Relaxed surfaces of Sr4Si5Cd3 (P63/mmc)

Miller indices refer to the conventional cell with roughly a = 8.8 Å, c = 9.2 Å. A slab's termination, or an adsorbate's site, needn't be the most stable one. Unless it was free, the lattice is the bulk crystal's, which may come from another functional.

A (10-11) slab (12 Cd, 20 Si and 16 Sr atoms), relaxed in r2SCAN with the first 24 atoms held:
48
Lattice="8.7748 0 0 4.3874 11.9781 0 0 0 25.2816" pbc="T T F"
Cd 4.387 2.162 10.708
Si 8.775 2.154 10.718
Si 6.49 8.109 10.759
Si 11.06 8.109 10.759
Sr 2.194 4.746 11.208
Sr 6.581 4.746 11.208
Sr 4.387 10.736 11.208
Sr 8.775 10.736 11.208
Si 2.102 1.384 11.657
Si 6.672 1.384 11.657
Si 4.387 7.339 11.697
Cd 8.775 7.331 11.708
Si 4.387 5.799 13.574
Si 8.775 5.732 13.655
Cd 6.57 11.717 13.661
Cd 10.98 11.717 13.661
Sr 4.387 2.336 14.145
Sr 8.775 2.336 14.145
Sr 6.581 8.325 14.145
Sr 10.968 8.325 14.145
Cd 2.182 4.933 14.629
Cd 6.592 4.933 14.629
Si 4.387 10.918 14.635
Si 8.775 10.851 14.716
Cd 2.129 4.814 7.907
Cd 6.646 4.814 7.907
Si 4.387 10.918 7.884
Si 8.775 10.898 8.041
Sr 2.158 1.233 8.149
Sr 6.617 1.233 8.149
Sr 8.775 7.444 8.216
Sr 4.387 7.289 8.319
Si 4.387 3.802 8.65
Cd 6.533 9.896 8.726
Cd 11.016 9.896 8.726
Si 8.775 3.663 8.909
Si 8.775 9.234 16.537
Cd 4.387 9.206 16.631
Si 2.075 3.273 16.667
Si 6.7 3.273 16.667
Sr 4.387 5.925 17.144
Sr 6.519 11.781 17.106
Sr 11.03 11.781 17.106
Sr 8.775 5.852 17.179
Si 8.775 2.368 17.385
Si 6.762 8.313 17.39
Si 10.788 8.313 17.39
Cd 4.387 2.218 17.561

A (10-11) slab (24 Cd, 40 Si and 32 Sr atoms), relaxed in r2SCAN with the first 32 atoms held:
96
Lattice="12.7563 0 0 -6.0359 16.4789 0 0 0 27.1481" pbc="T T F"
Si 0.576 2.45 11.657
Cd 6.884 2.521 11.708
Si 5.383 6.644 11.697
Si -0.996 6.741 11.657
Si -2.442 10.69 11.657
Cd 3.866 10.761 11.708
Si 2.365 14.883 11.697
Si -4.014 14.981 11.657
Si 3.936 6.114 13.574
Si 0.918 14.354 13.574
Si 5.383 1.972 13.655
Cd 11.761 1.959 13.661
Cd 10.244 6.1 13.661
Si 2.365 10.211 13.655
Cd 8.743 10.199 13.661
Cd 7.226 14.34 13.661
Sr 2.193 0.803 14.145
Sr 8.572 0.803 14.145
Sr 0.684 4.923 14.145
Sr 7.063 4.923 14.145
Sr -0.825 9.043 14.145
Sr 5.554 9.043 14.145
Sr -2.334 13.163 14.145
Sr 4.045 13.163 14.145
Cd 3.881 3.746 14.629
Cd 2.365 7.887 14.629
Si 8.743 7.875 14.635
Cd 0.863 11.985 14.629
Cd -0.653 16.126 14.629
Si 5.725 16.114 14.635
Si 10.189 3.732 14.716
Si 7.171 11.971 14.716
Cd 3.73 3.691 7.84
Si 8.768 7.755 7.79
Cd 2.292 7.901 7.84
Si 5.643 16.215 7.787
Cd 0.794 11.872 7.87
Cd -0.869 16.09 7.871
Si 7.238 11.996 8.036
Sr -2.583 10.649 8.098
Sr -4.175 14.913 8.102
Sr 0.538 2.349 8.2
Sr -1.066 6.812 8.186
Sr 3.972 10.78 8.243
Sr 6.759 2.491 8.295
Sr 5.374 6.601 8.256
Sr 2.29 14.892 8.297
Si 1.841 5.374 8.369
Si -0.979 13.628 8.508
Cd 10.006 1.473 8.685
Cd 8.618 5.342 8.685
Cd 7.09 9.491 8.689
Cd 5.485 13.801 8.683
Si 3.505 1.292 8.983
Si 0.484 9.517 8.994
Cd 0.51 4.865 10.524
Cd -2.561 13.077 10.494
Si 8.426 0.629 10.75
Si 6.838 4.961 10.744
Si 5.42 8.839 10.741
Si -1.049 8.979 10.724
Si 2.002 0.717 10.75
Si 3.821 13.234 10.752
Sr 3.704 3.694 11.195
Sr 10.101 3.701 11.244
Sr 2.207 7.812 11.178
Sr 8.577 7.787 11.191
Sr 7.061 11.929 11.213
Sr 0.68 11.959 11.177
Sr -0.823 16.027 11.193
Sr 5.549 16.074 11.186
Si 8.65 3.164 16.53
Si 5.64 11.416 16.526
Cd 7.141 7.287 16.628
Si 0.768 7.379 16.612
Si -0.673 11.346 16.622
Cd 4.127 15.53 16.631
Si 2.337 3.053 16.662
Si -2.274 15.659 16.669
Sr 11.838 1.929 17.079
Sr 7.269 14.416 17.077
Sr 5.485 2.001 17.193
Sr 10.255 6.12 17.165
Sr 4.082 6.187 17.17
Sr 8.77 10.19 17.162
Sr 2.491 10.266 17.2
Sr 1.08 14.393 17.168
Si 2.204 0.807 17.402
Si 8.493 0.961 17.387
Si 7.076 4.724 17.364
Si 5.454 9.211 17.37
Si 4.106 12.999 17.392
Si -0.677 9.096 17.527
Cd 0.691 4.93 17.562
Cd -2.322 13.161 17.564
Si -2.125 8.565 19.12

A (0001) slab (12 Cd, 20 Si and 16 Sr atoms), relaxed in r2SCAN with the first 28 atoms held:
48
Lattice="8.7748 0 0 -4.3874 7.5992 0 0 0 33.9178" pbc="T T F"
Sr 0 0 12.329
Sr 4.387 0 12.329
Sr -2.194 3.8 12.329
Sr 2.194 3.8 12.329
Si 2.285 1.319 14.644
Si 6.49 1.319 14.644
Cd 0 2.546 14.644
Si 4.387 2.533 14.644
Si 4.387 4.961 14.644
Si 0 5.066 14.644
Cd -2.182 6.326 14.644
Cd 2.182 6.326 14.644
Sr 0 0 16.959
Sr 4.387 0 16.959
Sr -2.194 3.8 16.959
Sr 2.194 3.8 16.959
Cd 2.205 1.273 19.274
Cd 6.57 1.273 19.274
Si 4.387 2.533 19.274
Si 0 2.638 19.274
Si 0 5.066 19.274
Cd 4.387 5.053 19.274
Si -2.102 6.28 19.274
Si 2.102 6.28 19.274
Sr 0 0 21.588
Sr 4.387 0 21.588
Sr -2.194 3.8 21.588
Sr 2.194 3.8 21.588
Sr -2.041 4.018 7.984
Sr 2.041 4.018 7.984
Si 4.387 2.553 9.317
Cd 2.199 1.209 9.757
Cd 6.576 1.209 9.757
Cd 4.387 5.137 9.932
Si 0 5.19 9.86
Si 0 2.69 10.186
Si -2.101 6.293 10.393
Si 2.101 6.293 10.393
Si 0 5.122 23.529
Si 4.387 2.526 23.796
Si 4.387 4.931 23.904
Cd -2.198 6.245 23.923
Cd 2.198 6.245 23.923
Si 2.292 1.343 24.107
Si 6.483 1.343 24.107
Cd 0 2.688 24.118
Sr 4.387 7.548 25.964
Sr 0 7.564 25.96

A (11-22) slab (24 Cd, 40 Si and 32 Sr atoms), relaxed in r2SCAN:
96
Lattice="12.7563 0 0 0 15.1983 0 0 0 28.2704" pbc="T T F"
Sr 9.732 7.434 7.805
Sr 3.534 7.613 7.821
Cd 6.741 8.734 7.931
Si 0.575 8.787 7.893
Si 6.617 6.104 8.042
Cd 0.144 6.345 8.041
Si 5.013 10.2 9.11
Cd 11.533 10.142 9.236
Sr 1.904 11.507 9.219
Sr 8.261 3.727 9.334
Sr 8.341 11.376 9.334
Si 11.381 4.804 9.396
Si 11.774 12.687 9.361
Cd 5.268 12.751 9.389
Si 5.251 2.728 9.525
Sr 1.874 3.709 9.469
Si 5.064 5.07 9.485
Si 11.507 2.482 9.6
Sr 6.768 0.129 10.784
Cd 10.028 13.904 10.753
Sr 0.394 15.147 10.791
Cd 3.611 1.24 10.904
Cd 9.897 6.352 10.948
Cd 3.549 8.965 10.857
Si 9.979 1.327 10.97
Si 3.626 6.316 10.957
Sr 6.743 7.619 11.013
Si 9.857 8.96 10.983
Sr 0.394 7.671 11.052
Si 3.538 13.849 11.088
Si 1.967 2.521 12.442
Si 8.449 10.134 12.541
Sr 5.244 11.435 12.477
Sr 11.618 11.393 12.487
Si 8.461 12.563 12.489
Si 1.99 12.7 12.51
Cd 8.366 2.567 12.573
Sr 5.201 3.811 12.638
Sr 11.548 3.858 12.625
Cd 2.022 5.057 12.574
Si 8.477 5.089 12.64
Si 2.07 10.285 12.569
Si 6.917 8.944 13.993
Sr 3.699 0.022 14.112
Cd 0.47 1.289 14.053
Si 0.583 13.881 14.065
Cd 6.862 13.948 14.051
Sr 10.063 15.195 14.088
Si 0.444 6.282 14.205
Cd 6.921 6.349 14.22
Sr 3.72 7.595 14.183
Sr 10.084 7.621 14.158
Cd 0.557 8.888 14.217
Si 6.866 1.345 14.277
Sr 8.582 11.41 15.632
Sr 2.235 11.457 15.645
Si 5.306 12.689 15.63
Si 5.334 2.535 15.729
Si 11.713 2.686 15.702
Cd 5.417 10.166 15.697
Cd 11.761 12.656 15.697
Sr 2.166 3.794 15.783
Sr 8.539 3.836 15.793
Si 5.322 4.964 15.782
Si 11.793 5.101 15.76
Si 11.816 10.12 15.829
Sr 0.633 0.071 17.219
Si 10.246 6.25 17.182
Sr 7.04 0.02 17.258
Si 3.926 1.36 17.287
Si 3.804 8.926 17.3
Si 10.157 13.915 17.313
Cd 3.886 13.951 17.323
Cd 10.234 1.366 17.414
Cd 10.172 8.839 17.367
Cd 3.755 6.305 17.517
Sr 0.632 7.548 17.479
Sr 7.015 7.728 17.486
Si 2.276 10.082 18.671
Si 8.532 10.328 18.746
Sr 11.909 11.309 18.802
Si 8.719 12.669 18.785
Sr 5.442 3.776 18.936
Si 2.009 5.088 18.909
Cd 8.515 5.152 18.881
Sr 5.522 11.326 18.937
Si 2.402 12.403 18.874
Cd 2.25 2.543 19.035
Sr 11.879 3.908 19.051
Si 8.77 2.601 19.16
Si 7.166 13.703 20.228
Cd 0.883 13.944 20.23
Cd 7.042 1.135 20.34
Sr 10.249 0.014 20.45
Si 0.451 1.188 20.377
Sr 4.051 15.033 20.466

A (10-12) slab (18 Cd, 30 Si and 24 Sr atoms), relaxed in r2SCAN:
72
Lattice="8.7748 0 0 0 17.7965 0 0 0 27.2607" pbc="T T F"
Sr 2.365 6.018 7.911
Sr 6.396 15.049 7.934
Cd 2.401 9.513 8.059
Cd 6.592 8.134 8.339
Si 6.392 0.289 8.703
Si 2.354 0.45 8.847
Si 0.244 8.11 8.775
Cd 0.108 16.919 8.966
Si 4.327 16.994 9.22
Si 4.299 7.898 9.343
Sr 8.719 2.371 9.571
Sr 4.453 2.509 9.708
Sr 0.047 11.21 9.747
Sr 4.427 11.254 9.794
Si 8.764 14.509 9.878
Cd 8.623 5.862 10.05
Si 4.394 5.71 10.331
Si 4.382 14.891 10.456
Cd 2.158 13.627 10.796
Si 2.198 4.792 10.932
Cd 6.613 13.59 10.905
Si 6.504 4.778 11.054
Sr 2.159 8.05 11.669
Sr 6.547 8.048 11.719
Sr 2.134 16.918 11.749
Sr 6.625 16.954 11.725
Cd 2.163 2.437 12.11
Cd 6.587 2.49 12.266
Si 2.088 11.449 12.326
Si 6.678 11.39 12.311
Cd 4.366 10.323 13.009
Si 8.773 10.375 12.996
Si 8.773 1.408 13.149
Si 4.361 1.54 13.063
Sr 4.33 4.817 13.63
Sr 8.765 4.817 13.63
Sr 4.35 13.715 13.63
Sr 8.762 13.715 13.63
Si 8.773 8.226 14.112
Si 4.361 8.094 14.198
Cd 4.366 17.108 14.252
Si 8.773 17.056 14.264
Si 2.088 15.982 14.934
Si 6.678 16.041 14.95
Cd 6.587 7.144 14.995
Cd 2.163 7.198 15.15
Sr 6.547 1.586 15.542
Sr 2.134 10.512 15.512
Sr 6.625 10.476 15.536
Sr 2.159 1.584 15.592
Si 6.504 4.856 16.206
Si 2.198 4.842 16.329
Cd 6.613 13.841 16.356
Cd 2.158 13.804 16.465
Si 4.382 12.54 16.805
Si 4.394 3.925 16.93
Cd 8.623 3.772 17.211
Si 8.764 12.922 17.382
Sr 0.047 16.221 17.514
Sr 4.427 16.176 17.466
Sr 4.453 7.125 17.553
Sr 8.719 7.263 17.689
Si 4.299 1.736 17.918
Si 4.327 10.436 18.041
Cd 0.108 10.512 18.295
Si 2.354 9.184 18.413
Si 0.244 1.525 18.486
Si 6.392 9.345 18.558
Cd 6.592 1.5 18.921
Cd 2.401 0.121 19.201
Sr 2.365 3.616 19.349
Sr 6.396 12.382 19.327
